Relaxed structures: I-42d CuInS2(101) on P-3m1 MgAl2C2(10-11)

2 cells of CuInS2(101) on 3 of MgAl2C2(10-11), with [1-1-1] along [2-1-1-3]; the film is strained by −0.7% and −3.6% in the plane and +2.6% along its normal. The learned potential PET-MAD placed the film on the substrate, for up to three pairs of terminations. DFT then relaxed up to 6 Å on each side of the interface, with the rest of the substrate held and the rest of the film rigid, and the same atoms of each slab alone.

The interface (42 Al, 42 C, 20 Cu, 20 In, 21 Mg and 40 S atoms), relaxed in r2SCAN+rVV10:
185
Lattice="1.6831 6.4559 0 -10.0986 0 0 0 0 56" pbc="T T F"
Al -6.735 2.27 6.511
Al -3.369 2.27 6.511
Al -0.003 2.27 6.511
C -8.417 3.175 6.951
C -5.051 3.175 6.951
C -1.684 3.175 6.951
Mg -6.73 5.127 7.087
Mg -3.364 5.127 7.087
Mg 0.002 5.127 7.087
C -6.734 0.401 7.325
C -3.368 0.401 7.325
C -0.001 0.401 7.325
Al -8.418 1.175 8.035
Al -5.052 1.175 8.035
Al -1.686 1.175 8.035
Al -8.416 3.653 8.911
Al -5.05 3.653 8.911
Al -1.683 3.653 8.911
C -6.732 4.504 9.591
C -3.366 4.504 9.591
C 0 4.504 9.591
Mg -8.417 6.33 9.796
Mg -5.051 6.33 9.796
Mg -1.684 6.33 9.796
C -8.415 1.69 9.968
C -5.049 1.69 9.968
C -1.683 1.69 9.968
Al -6.733 2.558 10.591
Al -3.367 2.558 10.591
Al 0 2.558 10.591
Al -6.732 4.968 11.548
Al -3.366 4.968 11.548
Al 0 4.968 11.548
C -8.415 5.821 12.205
C -5.049 5.821 12.205
C -1.683 5.821 12.205
Mg -8.415 1.19 12.371
Mg -5.049 1.19 12.371
Mg -1.683 1.19 12.371
C -6.732 3.015 12.536
C -3.366 3.015 12.536
C 0 3.015 12.536
Al -8.415 3.869 13.193
Al -5.049 3.869 13.193
Al -1.683 3.869 13.193
Al -8.415 6.285 14.149
Al -5.049 6.285 14.149
Al -1.683 6.285 14.149
C -8.415 0.682 14.806
C -5.049 0.682 14.806
C -1.683 0.682 14.806
Mg -6.732 2.507 14.972
Mg -3.366 2.507 14.972
Mg 0 2.507 14.972
C -8.415 4.332 15.137
C -5.049 4.332 15.137
C -1.683 4.332 15.137
Al -6.732 5.185 15.794
Al -3.366 5.185 15.794
Al 0 5.185 15.794
Al -8.415 1.145 16.75
Al -5.049 1.145 16.75
Al -1.683 1.145 16.75
C -6.732 1.998 17.407
C -3.366 1.998 17.407
C 0 1.998 17.407
Mg -8.415 3.823 17.573
Mg -5.049 3.823 17.573
Mg -1.683 3.823 17.573
C -6.732 5.648 17.738
C -3.366 5.648 17.738
C 0 5.648 17.738
Al -6.731 0.049 18.393
Al -0.004 0.05 18.406
Al -3.364 0.052 18.397
Al -6.743 2.462 19.341
Al -3.367 2.466 19.347
Al 0.004 2.467 19.362
C -8.409 3.341 19.981
C -5.062 3.319 19.966
C -1.679 3.296 20.027
Mg -6.717 5.139 20.14
Mg -3.359 5.144 20.181
Mg -0.002 5.148 20.182
C -6.74 0.519 20.336
C -3.366 0.529 20.339
C -0.011 0.525 20.371
Al -8.408 1.37 21.022
Al -5.052 1.377 20.985
Al -1.711 1.392 21.028
Al -8.405 3.801 21.936
Al -5.012 3.787 21.904
Al -1.697 3.851 21.961
C -3.373 4.676 22.517
C -6.688 4.599 22.606
C 0.007 4.639 22.611
Mg -4.92 6.366 22.746
Mg 1.606 6.406 22.719
Mg -1.834 6.375 22.848
C -8.407 1.921 22.93
C -5.028 1.851 22.93
C -1.696 1.911 23.047
Al -6.704 2.687 23.528
Al 0.041 2.814 23.53
Al -3.418 2.859 23.617
Cu -6.872 5.277 24.373
Cu -1.673 0.905 24.763
S -9.721 0.198 25.606
S -4.053 3.737 25.632
S -3.051 0.068 26.447
Cu -9.432 2.226 26.471
S -7.37 3.027 26.469
Cu -3.361 5.643 26.495
In -3.161 2.369 27.392
In -7.254 5.307 27.47
S -0.797 2.841 28.029
S -4.934 5.974 28.073
In -6.712 1.902 28.612
In -0.787 5.259 28.577
S 1.453 5.852 29.446
S -4.49 2.596 29.456
Cu -0.194 1.643 29.888
Cu -4.382 4.817 29.955
S -8.214 2.355 30.53
S -2.323 5.583 30.53
Cu -3.805 1.311 31.172
Cu -8.013 4.539 31.172
S -1.644 1.856 31.662
S -5.852 5.083 31.662
In -7.43 0.972 32.423
In -1.539 4.2 32.423
S -5.098 1.482 33.059
S 0.792 4.71 33.059
In -0.961 0.633 33.707
In -5.168 3.861 33.707
S -8.806 1.311 34.458
S -2.915 4.539 34.458
Cu -4.59 0.309 34.966
Cu -8.798 3.537 34.966
S -2.515 1.033 35.587
S -6.723 4.261 35.587
Cu -2.314 3.218 36.229
Cu -6.522 6.446 36.229
S -6.044 0.534 36.718
S -0.153 3.762 36.718
In -5.939 2.879 37.48
In -0.048 6.107 37.48
S -9.498 0.16 38.116
S -3.607 3.388 38.116
In 0.531 2.54 38.764
In -3.677 5.768 38.764
S -7.315 3.218 39.514
S -1.424 6.446 39.514
Cu -3.099 2.216 40.023
Cu -7.307 5.444 40.023
S -1.024 2.94 40.644
S -5.232 6.168 40.644
Cu -6.714 1.896 41.286
Cu -0.823 5.124 41.286
S -4.552 2.441 41.775
S 1.339 5.669 41.775
In -0.24 1.558 42.537
In -4.448 4.785 42.537
S -8.007 2.067 43.173
S -2.116 5.295 43.173
In -3.869 1.218 43.821
In -8.077 4.446 43.821
S -1.621 1.914 44.559
S -5.829 5.142 44.559
Cu -7.443 0.911 45.089
Cu -1.552 4.139 45.089
S -5.381 1.649 45.717
S 0.51 4.877 45.717
Cu -1.11 0.638 46.39
Cu -5.317 3.866 46.39
S -9.004 1.244 46.732
S -3.114 4.472 46.732
In -4.522 0.335 47.67
In -8.73 3.563 47.67
In -1.921 3.075 48.307
In -6.128 6.303 48.307
S -2.219 0.696 48.376
S -6.427 3.924 48.376
S -5.98 0.611 49.595
S -0.089 3.839 49.595

The strained slab of I-42d CuInS2(101) alone (20 Cu, 20 In and 40 S atoms), relaxed in r2SCAN+rVV10:
80
Lattice="1.6831 6.4559 0 -10.0986 0 0 0 0 38.4" pbc="T T F"
S -9.457 0.325 6.953
S -3.566 3.553 6.953
Cu -1.368 0.09 7.591
Cu -5.575 3.318 7.591
Cu 0.512 2.063 8.289
Cu -3.696 5.291 8.289
S -7.52 3.175 8.482
S -1.629 6.403 8.482
In -3.129 2.396 9.079
In -7.337 5.623 9.079
S -0.796 2.817 9.899
S -5.004 6.045 9.899
In -6.655 1.993 10.51
In -0.764 5.221 10.51
S -4.4 2.654 11.232
S 1.491 5.881 11.232
Cu -0.197 1.64 11.773
Cu -4.404 4.868 11.773
S -8.224 2.402 12.375
S -2.333 5.63 12.375
Cu -3.815 1.358 13.017
Cu -8.023 4.586 13.017
S -1.654 1.903 13.506
S -5.862 5.131 13.506
In -7.44 1.02 14.268
In -1.549 4.247 14.268
S -5.108 1.529 14.904
S 0.783 4.757 14.904
In -0.971 0.68 15.552
In -5.178 3.908 15.552
S -8.816 1.358 16.302
S -2.925 4.586 16.302
Cu -4.6 0.356 16.811
Cu -8.808 3.584 16.811
S -2.525 1.081 17.431
S -6.733 4.309 17.431
Cu -8.215 0.037 18.074
Cu -2.324 3.265 18.074
S -6.054 0.582 18.563
S -0.163 3.809 18.563
In -5.949 2.926 19.325
In -0.058 6.154 19.325
S -9.508 0.208 19.96
S -3.617 3.436 19.96
In 0.521 2.587 20.609
In -3.687 5.815 20.609
S -3.117 0.037 21.359
S -7.325 3.265 21.359
Cu -3.109 2.263 21.868
Cu -7.317 5.491 21.868
S -1.034 2.987 22.488
S -5.242 6.215 22.488
Cu -6.723 1.944 23.13
Cu -0.833 5.171 23.13
S -4.562 2.488 23.62
S 1.329 5.716 23.62
In -0.25 1.605 24.381
In -4.458 4.833 24.381
S -8.017 2.114 25.017
S -2.126 5.342 25.017
In -3.879 1.266 25.665
In -8.087 4.494 25.665
S -1.631 1.961 26.404
S -5.838 5.189 26.404
Cu -7.453 0.958 26.933
Cu -1.562 4.186 26.933
S -5.391 1.697 27.561
S 0.5 4.925 27.561
Cu -1.12 0.685 28.234
Cu -5.327 3.913 28.234
S -9.014 1.291 28.577
S -3.123 4.519 28.577
In -4.532 0.383 29.514
In -8.74 3.611 29.514
S -2.229 0.744 30.221
In -1.93 3.123 30.152
S -6.437 3.972 30.221
In -6.138 6.351 30.152
S -5.99 0.658 31.439
S -0.099 3.886 31.439

The interface (42 Al, 42 C, 20 Cu, 20 In, 21 Mg and 40 S atoms), relaxed in r2SCAN+rVV10:
185
Lattice="1.6831 6.4559 0 -10.0986 0 0 0 0 57.6" pbc="T T F"
Al -6.735 2.27 7.292
Al -3.369 2.27 7.292
Al -0.003 2.27 7.292
C -8.417 3.175 7.733
C -5.051 3.175 7.733
C -1.684 3.175 7.733
Mg -6.73 5.127 7.869
Mg -3.364 5.127 7.869
Mg 0.002 5.127 7.869
C -6.734 0.401 8.107
C -3.368 0.401 8.107
C -0.001 0.401 8.107
Al -8.418 1.175 8.816
Al -5.052 1.175 8.816
Al -1.686 1.175 8.816
Al -8.416 3.653 9.693
Al -5.05 3.653 9.693
Al -1.683 3.653 9.693
C -6.732 4.504 10.372
C -3.366 4.504 10.372
C 0 4.504 10.372
Mg -8.417 6.33 10.578
Mg -5.051 6.33 10.578
Mg -1.684 6.33 10.578
C -8.415 1.69 10.749
C -5.049 1.69 10.749
C -1.683 1.69 10.749
Al -6.733 2.558 11.373
Al -3.367 2.558 11.373
Al 0 2.558 11.373
Al -6.732 4.968 12.329
Al -3.366 4.968 12.329
Al 0 4.968 12.329
C -8.415 5.821 12.987
C -5.049 5.821 12.987
C -1.683 5.821 12.987
Mg -8.415 1.19 13.152
Mg -5.049 1.19 13.152
Mg -1.683 1.19 13.152
C -6.732 3.015 13.318
C -3.366 3.015 13.318
C 0 3.015 13.318
Al -8.415 3.869 13.975
Al -5.049 3.869 13.975
Al -1.683 3.869 13.975
Al -8.415 6.285 14.931
Al -5.049 6.285 14.931
Al -1.683 6.285 14.931
C -8.415 0.682 15.588
C -5.049 0.682 15.588
C -1.683 0.682 15.588
Mg -6.732 2.507 15.753
Mg -3.366 2.507 15.753
Mg 0 2.507 15.753
C -8.415 4.332 15.919
C -5.049 4.332 15.919
C -1.683 4.332 15.919
Al -6.732 5.185 16.576
Al -3.366 5.185 16.576
Al 0 5.185 16.576
Al -8.415 1.145 17.532
Al -5.049 1.145 17.532
Al -1.683 1.145 17.532
C -6.732 1.998 18.189
C -3.366 1.998 18.189
C 0 1.998 18.189
Mg -8.415 3.823 18.354
Mg -5.049 3.823 18.354
Mg -1.683 3.823 18.354
C -6.732 5.648 18.52
C -3.366 5.648 18.52
C 0 5.648 18.52
Al -3.358 0.043 19.186
Al 0.004 0.03 19.183
Al -6.744 0.054 19.171
Al -0.002 2.453 20.144
Al -3.384 2.441 20.168
Al -6.724 2.462 20.164
C -8.419 3.327 20.763
C -5.022 3.345 20.839
C -1.711 3.316 20.819
Mg -3.382 5.145 20.878
Mg -6.686 5.132 21.01
Mg 0.008 5.097 20.987
C -6.743 0.513 21.106
C -3.384 0.492 21.145
C 0.002 0.516 21.093
Al -8.437 1.319 21.816
Al -1.658 1.328 21.794
Al -5.093 1.328 21.862
Al -8.352 3.775 22.73
Al -5.007 3.793 22.845
Al -1.718 3.75 22.802
C -6.705 4.597 23.406
C 0 4.567 23.353
Mg -1.609 6.347 23.502
C -1.666 1.778 23.725
C -8.341 1.923 23.709
C -3.324 4.608 23.721
C -5.054 1.828 23.758
Mg 1.509 6.205 23.919
Mg -5.364 6.399 23.861
Al 0.014 2.709 24.255
Al -3.352 2.518 24.459
Al -6.682 2.756 24.465
S -7.191 6.314 26.023
In -3.053 5.16 26.064
S -3.598 2.819 26.632
In -9.215 2.209 26.771
S -6.779 2.627 27.011
S -0.725 5.608 26.983
In -6.594 4.928 27.922
In -2.439 1.305 28.139
S -4.3 5.665 28.393
S -0.336 2.344 28.891
Cu -6.147 1.385 28.96
Cu -0.354 4.667 29.038
S -8.289 5.256 29.715
S -4.116 2.087 29.816
Cu -3.886 4.329 30.245
Cu -9.652 0.935 30.48
S -7.517 1.589 30.836
S -1.724 4.84 30.881
In -3.268 0.713 31.637
In -7.475 3.941 31.637
S -0.936 1.223 32.273
S -5.143 4.451 32.273
In -6.896 0.374 32.921
In -1.006 3.602 32.921
S -4.643 1.052 33.671
S -8.851 4.28 33.671
Cu -0.428 0.05 34.18
Cu -4.635 3.278 34.18
S -8.451 0.775 34.8
S -2.56 4.003 34.8
Cu -8.25 2.959 35.443
Cu -2.359 6.187 35.443
S -1.881 0.275 35.932
S -6.089 3.503 35.932
In -1.776 2.62 36.694
In -5.984 5.848 36.694
S 0.556 3.13 37.33
S -3.652 6.357 37.33
In -5.405 2.281 37.978
In 0.486 5.509 37.978
S -3.152 2.959 38.728
S -7.36 6.187 38.728
Cu -9.035 1.957 39.237
Cu -3.144 5.185 39.237
S -6.96 2.681 39.857
S -1.069 5.909 39.857
Cu -2.551 1.637 40.499
Cu -6.759 4.865 40.499
S -0.39 2.182 40.989
S -4.597 5.41 40.989
In -6.176 1.299 41.75
In -0.285 4.527 41.75
S -3.844 1.808 42.386
S -8.052 5.036 42.386
In -9.805 0.96 43.034
In -3.914 4.187 43.034
S -7.552 1.637 43.785
S -1.661 4.865 43.785
Cu -3.336 0.635 44.293
Cu -7.544 3.863 44.293
S -1.261 1.36 44.914
S -5.468 4.588 44.914
Cu -6.91 0.317 45.532
Cu -1.019 3.545 45.532
S -4.761 0.852 46.067
S -8.969 4.08 46.067
In -4.671 3.197 46.796
In 1.22 6.425 46.796
S -8.228 0.561 47.383
S -2.337 3.789 47.383
In -8.378 2.918 48.22
In -2.487 6.146 48.22
S -1.85 0.496 48.798
S -6.058 3.724 48.798
Cu -1.249 2.749 49.009
Cu -5.457 5.977 49.009
Cu -5.692 1.805 49.67
Cu 0.199 5.033 49.67
S 0.48 3.038 50.331
S -3.728 6.266 50.331

The strained slab of I-42d CuInS2(101) alone (20 Cu, 20 In and 40 S atoms), relaxed in r2SCAN+rVV10:
80
Lattice="1.6831 6.4559 0 -10.0986 0 0 0 0 38.4" pbc="T T F"
S -3.224 2.848 6.944
S -7.434 6.075 6.943
In -8.824 1.605 8.201
S -6.567 2.429 8.188
In -2.932 4.834 8.201
S -0.674 5.656 8.188
In -2.569 1.527 8.877
In -6.777 4.755 8.876
S -0.377 2.355 9.807
S -4.584 5.583 9.808
Cu -6.189 1.402 10.186
Cu -0.297 4.63 10.187
S -4.063 2.016 10.826
S -8.27 5.244 10.826
Cu -9.761 0.972 11.476
Cu -3.869 4.2 11.476
S -7.603 1.566 11.983
S -1.712 4.793 11.984
In -3.261 0.684 12.74
In -7.468 3.912 12.74
S -0.929 1.194 13.376
S -5.136 4.422 13.376
In -6.89 0.345 14.024
In -0.999 3.573 14.024
S -4.636 1.023 14.774
S -8.844 4.251 14.774
Cu -0.421 0.021 15.283
Cu -4.628 3.249 15.283
S -8.444 0.746 15.903
S -2.553 3.974 15.903
Cu -8.243 2.93 16.545
Cu -2.352 6.158 16.545
S -1.874 0.246 17.035
S -6.082 3.474 17.035
In -1.769 2.591 17.796
In -5.977 5.819 17.796
S 0.563 3.1 18.432
S -3.645 6.329 18.432
In -5.398 2.252 19.08
In 0.493 5.48 19.08
S -3.145 2.93 19.831
S -7.353 6.158 19.831
Cu -9.028 1.928 20.339
Cu -3.137 5.156 20.339
S -6.953 2.652 20.96
S -1.062 5.88 20.96
Cu -2.544 1.608 21.602
Cu -6.752 4.836 21.602
S -0.383 2.153 22.091
S -4.59 5.381 22.091
In -6.169 1.27 22.853
In -0.278 4.498 22.853
S -3.837 1.779 23.489
S -8.045 5.007 23.489
In -9.798 0.931 24.137
In -3.907 4.158 24.137
S -7.545 1.608 24.887
S -1.654 4.836 24.887
Cu -3.329 0.606 25.396
Cu -7.537 3.834 25.396
S -1.254 1.331 26.017
S -5.462 4.559 26.017
Cu -6.903 0.288 26.634
Cu -1.012 3.516 26.634
S -4.754 0.823 27.169
S -8.962 4.051 27.169
In -4.664 3.168 27.899
In 1.226 6.396 27.899
S -8.221 0.532 28.486
S -2.33 3.76 28.486
In -8.371 2.889 29.323
In -2.48 6.117 29.323
S -1.843 0.467 29.901
S -6.051 3.695 29.901
Cu -1.242 2.72 30.112
Cu -5.45 5.948 30.112
Cu -5.685 1.776 30.773
Cu 0.206 5.004 30.773
S 0.487 3.009 31.433
S -3.721 6.237 31.433
